Relaxed structures: Fm-3m LaSb(100) on Cmcm ZrSi2(010)

5 cells of LaSb(100) on 8 of ZrSi2(010), with [031] along [101]; the film is strained by +0.7% and +0.2% in the plane and +0.1% along its normal. The learned potential PET-MAD placed the film on the substrate, for up to three pairs of terminations. DFT then relaxed up to 6 Å on each side of the interface, with the rest of the substrate held and the rest of the film rigid, and the same atoms of each slab alone.

The interface (20 La, 20 Sb, 64 Si and 32 Zr atoms), relaxed in r2SCAN+rVV10:
136
Lattice="7.3272 7.3641 0 -7.3272 7.3641 0 0 0 38.4" pbc="T T F"
Si 0.911 1.836 6.644
Si -0.914 3.683 6.646
Si 2.749 3.683 6.646
Si -2.752 5.518 6.644
Si 0.911 5.518 6.644
Si 4.575 5.518 6.644
Si -4.578 7.365 6.646
Si -0.914 7.365 6.646
Si 2.749 7.365 6.646
Si 6.413 7.365 6.646
Si -2.752 9.2 6.644
Si 0.911 9.2 6.644
Si 4.575 9.2 6.644
Si -0.914 11.047 6.646
Si 2.749 11.047 6.646
Si 0.911 12.882 6.644
Zr -0.917 1.838 8.819
Zr -4.581 5.52 8.819
Zr -0.917 5.52 8.819
Zr 2.746 5.52 8.819
Zr -4.581 9.202 8.819
Zr -0.917 9.202 8.819
Zr 2.746 9.202 8.819
Zr -0.917 12.884 8.819
Si -2.749 3.68 9.561
Si 0.915 3.68 9.561
Si -6.413 7.362 9.561
Si -2.749 7.362 9.561
Si 0.915 7.362 9.561
Si 4.578 7.362 9.561
Si -2.749 11.044 9.561
Si 0.915 11.044 9.561
Si -0.916 3.682 11.119
Si 2.748 3.682 11.119
Si -4.58 7.364 11.119
Si -0.916 7.364 11.119
Si 2.748 7.364 11.119
Si 6.411 7.364 11.119
Si -0.916 11.046 11.119
Si 2.748 11.046 11.119
Zr 0.916 1.841 11.914
Zr -2.748 5.523 11.914
Zr 0.916 5.523 11.914
Zr 4.58 5.523 11.914
Zr -2.748 9.205 11.914
Zr 0.916 9.205 11.914
Zr 4.58 9.205 11.914
Zr 0.916 12.887 11.914
Si -0.916 1.841 14.053
Si -2.748 3.682 14.051
Si 0.916 3.682 14.051
Si -4.58 5.523 14.053
Si -0.916 5.523 14.053
Si 2.748 5.523 14.053
Si -6.411 7.364 14.051
Si -2.748 7.364 14.051
Si 0.916 7.364 14.051
Si 4.58 7.364 14.051
Si -4.579 9.205 14.053
Si -0.916 9.205 14.053
Si 2.748 9.205 14.053
Si -2.748 11.046 14.051
Si 0.916 11.046 14.051
Si -0.916 12.887 14.053
Zr -0.933 3.656 16.194
Zr 2.751 3.68 16.175
Zr -4.56 7.371 16.196
Zr -0.935 7.352 16.185
Zr 2.747 7.363 16.174
Zr 6.426 7.387 16.195
Zr 2.726 11.037 16.197
Zr -0.898 11.055 16.186
Si 0.966 1.856 17.047
Si 0.842 5.511 16.973
Si 4.657 5.533 16.983
Si -2.718 9.223 17.037
Si 0.885 9.181 17.035
Si -2.772 5.482 17.096
Si 4.526 9.185 17.052
Si 0.935 12.926 17.101
Si 2.75 5.522 18.334
Si -0.915 1.84 18.585
Si -0.931 5.309 18.699
Si -4.41 9.211 18.699
Si -0.917 9.199 18.684
Si 2.573 9.191 18.703
Si -0.904 13.096 18.716
Si -4.582 5.519 18.804
Zr -2.849 3.577 19.223
Zr 1.069 3.635 19.197
Zr 0.832 7.199 19.198
Zr -2.657 7.288 19.228
Zr 4.425 7.415 19.22
Zr -6.313 7.463 19.232
Zr 0.821 11.113 19.226
Zr -2.665 11.198 19.209
Sb 2.741 5.5 21.253
Sb 1.087 1.208 21.947
La -4.583 5.495 21.931
Sb -1.52 7.15 21.949
Sb 4.405 9.745 21.911
Sb -0.331 11.186 21.94
La -0.336 4.232 22.088
La 5.828 6.727 22.095
La 1.478 8.59 22.11
La -3.33 9.753 22.108
Sb -4.588 5.474 25.224
La -1.667 6.966 25.241
La -6.067 8.414 25.244
La 4.22 9.904 25.238
La -0.185 11.356 25.241
Sb -0.179 4.034 25.266
La 2.738 5.479 25.293
Sb 5.653 6.924 25.273
Sb 1.302 8.409 25.281
Sb -3.152 9.913 25.282
La -0.188 4.005 28.521
La -4.585 5.478 28.521
Sb 2.732 5.477 28.489
Sb -1.664 6.95 28.489
La 5.673 6.951 28.521
Sb -6.061 8.423 28.489
La 1.277 8.424 28.521
La -3.119 9.896 28.521
Sb 4.197 9.896 28.489
Sb -0.199 11.368 28.489
La 2.739 5.481 31.644
La -1.657 6.954 31.644
La -6.053 8.426 31.644
La 4.205 9.899 31.644
La -0.192 11.372 31.644
Sb -0.195 4.006 31.803
Sb -4.591 5.479 31.803
Sb 5.667 6.952 31.803
Sb 1.271 8.425 31.803
Sb -3.126 9.897 31.803

The strained slab of Fm-3m LaSb(100) alone (20 La and 20 Sb atoms), relaxed in r2SCAN+rVV10:
40
Lattice="7.3272 7.3641 0 -7.3272 7.3641 0 0 0 23.04" pbc="T T F"
Sb 2.726 5.455 6.591
Sb -1.671 6.928 6.591
Sb -6.067 8.401 6.591
Sb 4.191 9.873 6.591
Sb -0.205 11.346 6.591
La -0.205 3.982 6.722
La -4.601 5.455 6.722
La 5.657 6.927 6.722
La 1.261 8.4 6.722
La -3.135 9.873 6.722
Sb -0.205 3.979 9.904
Sb -4.601 5.452 9.904
La 2.727 5.451 9.864
La -1.669 6.924 9.864
Sb 5.657 6.925 9.904
La -6.066 8.397 9.864
Sb 1.26 8.397 9.904
Sb -3.136 9.87 9.904
La 4.192 9.87 9.864
La -0.204 11.342 9.864
Sb 2.722 5.444 13.13
Sb -1.675 6.917 13.13
Sb -6.071 8.39 13.13
Sb 4.187 9.863 13.13
Sb -0.209 11.336 13.13
La -0.199 3.973 13.162
La -4.595 5.445 13.162
La 5.663 6.918 13.162
La 1.267 8.391 13.162
La -3.13 9.864 13.162
La 2.729 5.448 16.285
La -1.667 6.921 16.285
La -6.064 8.394 16.285
La 4.194 9.867 16.285
La -0.202 11.339 16.285
Sb -0.205 3.974 16.444
Sb -4.602 5.446 16.444
Sb 5.657 6.919 16.444
Sb 1.26 8.392 16.444
Sb -3.136 9.865 16.444

The interface (20 La, 20 Sb, 64 Si and 32 Zr atoms), relaxed in r2SCAN+rVV10:
136
Lattice="7.3272 7.3641 0 -7.3272 7.3641 0 0 0 38.4" pbc="T T F"
Si -0.919 1.839 6.617
Si -4.582 5.521 6.617
Si -0.919 5.521 6.617
Si 2.745 5.521 6.617
Si -4.582 9.203 6.617
Si -0.919 9.203 6.617
Si 2.745 9.203 6.617
Si -0.919 12.885 6.617
Zr -2.751 3.681 7.205
Zr 0.913 3.681 7.205
Zr -6.414 7.363 7.205
Zr -2.751 7.363 7.205
Zr 0.913 7.363 7.205
Zr 4.576 7.363 7.205
Zr -2.751 11.045 7.205
Zr 0.913 11.045 7.205
Si 0.916 1.842 9.319
Si -0.918 3.683 9.322
Si 2.746 3.683 9.322
Si -2.748 5.524 9.319
Si 0.916 5.524 9.319
Si 4.579 5.524 9.319
Si -4.581 7.365 9.322
Si -0.918 7.365 9.322
Si 2.746 7.365 9.322
Si 6.41 7.365 9.322
Si -2.748 9.206 9.319
Si 0.916 9.206 9.319
Si 4.579 9.206 9.319
Si -0.918 11.047 9.322
Si 2.746 11.047 9.322
Si 0.916 12.888 9.319
Zr -0.916 1.841 11.47
Zr -4.58 5.523 11.47
Zr -0.916 5.523 11.47
Zr 2.748 5.523 11.47
Zr -4.579 9.205 11.47
Zr -0.916 9.205 11.47
Zr 2.748 9.205 11.47
Zr -0.916 12.887 11.47
Si -2.748 3.682 12.265
Si 0.916 3.682 12.265
Si -6.411 7.364 12.265
Si -2.748 7.364 12.265
Si 0.916 7.364 12.265
Si 4.58 7.364 12.265
Si -2.748 11.046 12.265
Si 0.916 11.046 12.265
Si -0.916 3.682 13.806
Si 2.748 3.682 13.806
Si -4.58 7.364 13.806
Si -0.916 7.364 13.806
Si 2.748 7.364 13.806
Si 6.411 7.364 13.806
Si -0.916 11.046 13.806
Si 2.748 11.046 13.806
Zr 0.916 1.841 14.601
Zr -2.748 5.523 14.601
Zr 0.916 5.523 14.601
Zr 4.58 5.523 14.601
Zr -2.748 9.205 14.601
Zr 0.916 9.205 14.601
Zr 4.58 9.205 14.601
Zr 0.916 12.887 14.601
Si -0.909 1.853 16.785
Si -2.735 3.694 16.755
Si 0.914 3.7 16.77
Si -4.589 5.536 16.758
Si -0.928 5.532 16.757
Si 2.763 5.522 16.776
Si -6.421 7.351 16.752
Si -2.763 7.371 16.776
Si 0.93 7.357 16.776
Si 4.59 7.377 16.752
Si -4.595 9.206 16.777
Si -0.904 9.196 16.756
Si 2.757 9.193 16.758
Si -2.746 11.028 16.769
Si 0.904 11.034 16.754
Si -0.923 12.876 16.784
Zr 2.748 11.045 18.817
Zr 2.747 3.682 18.946
Zr -0.976 3.812 18.93
Zr -4.708 7.298 18.921
Zr -0.916 7.365 18.856
Zr 2.875 7.429 18.921
Zr 6.412 7.364 18.868
Zr -0.858 10.916 18.928
Si 0.85 1.868 19.2
Si 4.646 5.495 19.196
Si 0.95 5.592 19.181
Si -2.783 9.137 19.184
Si -2.851 5.575 19.838
Si 1.018 9.152 19.835
Si 4.634 9.31 19.849
Si 0.859 12.781 19.846
La 2.742 11.044 22.008
La -0.156 2.189 22.073
Sb 2.742 3.678 22.097
Sb -1.604 5.11 22.061
La 1.265 6.58 22.066
Sb -6.013 6.674 22.065
Sb 4.168 8.048 22.064
La -3.107 8.138 22.068
Sb -0.239 9.61 22.055
La -1.689 12.533 22.071
Sb -0.193 2.193 25.324
La 2.741 3.677 25.291
La -1.657 5.149 25.323
La -6.051 6.621 25.324
Sb 1.264 6.627 25.319
Sb -3.109 8.091 25.319
La 4.206 8.097 25.323
La -0.187 9.569 25.322
Sb 2.741 11.041 25.274
Sb -1.652 12.524 25.323
Sb 2.735 3.676 28.547
Sb -1.662 5.149 28.547
Sb -6.058 6.621 28.547
Sb 4.2 8.094 28.547
Sb -0.196 9.567 28.547
La -0.186 2.204 28.579
La 1.28 6.622 28.579
La -3.116 8.095 28.579
La 2.745 11.041 28.579
La -1.651 12.514 28.579
La 2.742 3.679 31.702
La -1.654 5.152 31.702
La -6.051 6.625 31.702
La 4.208 8.098 31.702
La -0.189 9.571 31.702
Sb -0.192 2.205 31.862
Sb 1.273 6.623 31.862
Sb -3.123 8.096 31.862
Sb 2.739 11.042 31.862
Sb -1.657 12.515 31.862

The interface (20 La, 20 Sb, 64 Si and 32 Zr atoms), relaxed in r2SCAN+rVV10:
136
Lattice="7.3272 7.3641 0 -7.3272 7.3641 0 0 0 38.4" pbc="T T F"
Zr -0.92 3.681 6.734
Zr 2.744 3.681 6.734
Zr -4.583 7.363 6.734
Zr -0.92 7.363 6.734
Zr 2.744 7.363 6.734
Zr 6.407 7.363 6.734
Zr -0.92 11.045 6.734
Zr 2.744 11.045 6.734
Si 0.914 1.838 7.072
Si -2.75 5.52 7.072
Si 0.914 5.52 7.072
Si 4.578 5.52 7.072
Si -2.75 9.202 7.072
Si 0.914 9.202 7.072
Si 4.578 9.202 7.072
Si 0.914 12.884 7.072
Si -0.917 1.84 8.758
Si -4.581 5.522 8.758
Si -0.917 5.522 8.758
Si 2.747 5.522 8.758
Si -4.581 9.204 8.758
Si -0.917 9.204 8.758
Si 2.747 9.204 8.758
Si -0.917 12.886 8.758
Zr -2.749 3.68 9.666
Zr 0.915 3.68 9.666
Zr -6.413 7.362 9.666
Zr -2.749 7.362 9.666
Zr 0.915 7.362 9.666
Zr 4.578 7.362 9.666
Zr -2.749 11.044 9.666
Zr 0.915 11.044 9.666
Si 0.916 1.841 11.778
Si -0.916 3.682 11.78
Si 2.748 3.682 11.78
Si -2.748 5.523 11.778
Si 0.916 5.523 11.778
Si 4.58 5.523 11.778
Si -4.58 7.364 11.78
Si -0.916 7.364 11.78
Si 2.748 7.364 11.78
Si 6.411 7.364 11.78
Si -2.748 9.205 11.778
Si 0.916 9.205 11.778
Si 4.58 9.205 11.778
Si -0.916 11.046 11.78
Si 2.748 11.046 11.78
Si 0.916 12.887 11.778
Zr -0.916 1.841 13.916
Zr -4.58 5.523 13.916
Zr -0.916 5.523 13.916
Zr 2.748 5.523 13.916
Zr -4.579 9.205 13.916
Zr -0.916 9.205 13.916
Zr 2.748 9.205 13.916
Zr -0.916 12.887 13.916
Si -2.748 3.682 14.711
Si 0.916 3.682 14.711
Si -6.411 7.364 14.711
Si -2.748 7.364 14.711
Si 0.916 7.364 14.711
Si 4.58 7.364 14.711
Si -2.748 11.046 14.711
Si 0.916 11.046 14.711
Si -0.931 3.679 16.261
Si 2.745 3.701 16.256
Si 6.413 7.345 16.256
Si -4.564 7.368 16.261
Si -0.919 7.38 16.289
Si 2.735 7.361 16.281
Si 2.751 11.03 16.288
Si -0.904 11.05 16.28
Zr 0.915 1.841 16.896
Zr -2.749 5.523 17.074
Zr 0.887 5.51 17.063
Zr 4.579 5.523 17.075
Zr -2.759 9.231 17.063
Zr 0.917 9.206 17.144
Zr 4.592 9.179 17.065
Zr 0.945 12.901 17.061
Si -0.829 1.86 19.145
Si 0.939 3.592 19.143
Si -2.715 3.651 19.13
Si 2.712 5.487 19.131
Si -2.781 7.396 19.131
Si -6.432 7.455 19.142
Si -4.664 9.186 19.137
Si -0.882 12.923 19.128
Si -4.563 5.473 19.295
Si -0.936 5.572 19.296
Si 0.892 7.339 19.277
Si 4.536 7.347 19.295
Si -0.935 9.225 19.269
Si 2.765 9.183 19.279
Si -2.7 11.063 19.294
Si 0.931 11.073 19.273
La 0.933 1.844 21.797
Sb -0.528 4.793 21.845
Sb -4.923 6.263 21.847
Sb 5.328 7.745 21.844
Sb -3.465 10.687 21.846
La 2.426 6.433 21.927
La -1.834 7.709 21.923
La 3.716 10.717 21.935
La -0.561 12.004 21.93
Sb 0.939 9.223 22.049
Sb 0.936 1.849 25.111
La -0.534 4.794 25.125
La -4.92 6.27 25.125
La 5.334 7.735 25.126
La -3.462 10.692 25.124
Sb 2.401 6.251 25.191
Sb -2.01 7.741 25.189
La 0.936 9.215 25.191
Sb 3.884 10.687 25.194
Sb -0.53 12.177 25.192
La 0.942 1.85 28.418
Sb -0.534 4.795 28.385
Sb -4.931 6.268 28.385
La 2.407 6.269 28.418
La -1.989 7.742 28.418
Sb 5.327 7.741 28.385
Sb 0.931 9.214 28.385
Sb -3.465 10.686 28.385
La 3.872 10.687 28.418
La -0.524 12.16 28.418
La -0.527 4.799 31.54
La -4.923 6.272 31.54
La 5.335 7.744 31.54
La 0.938 9.217 31.54
La -3.458 10.69 31.54
Sb 0.935 1.851 31.7
Sb 2.4 6.27 31.7
Sb -1.996 7.743 31.7
Sb 3.866 10.688 31.7
Sb -0.53 12.161 31.7
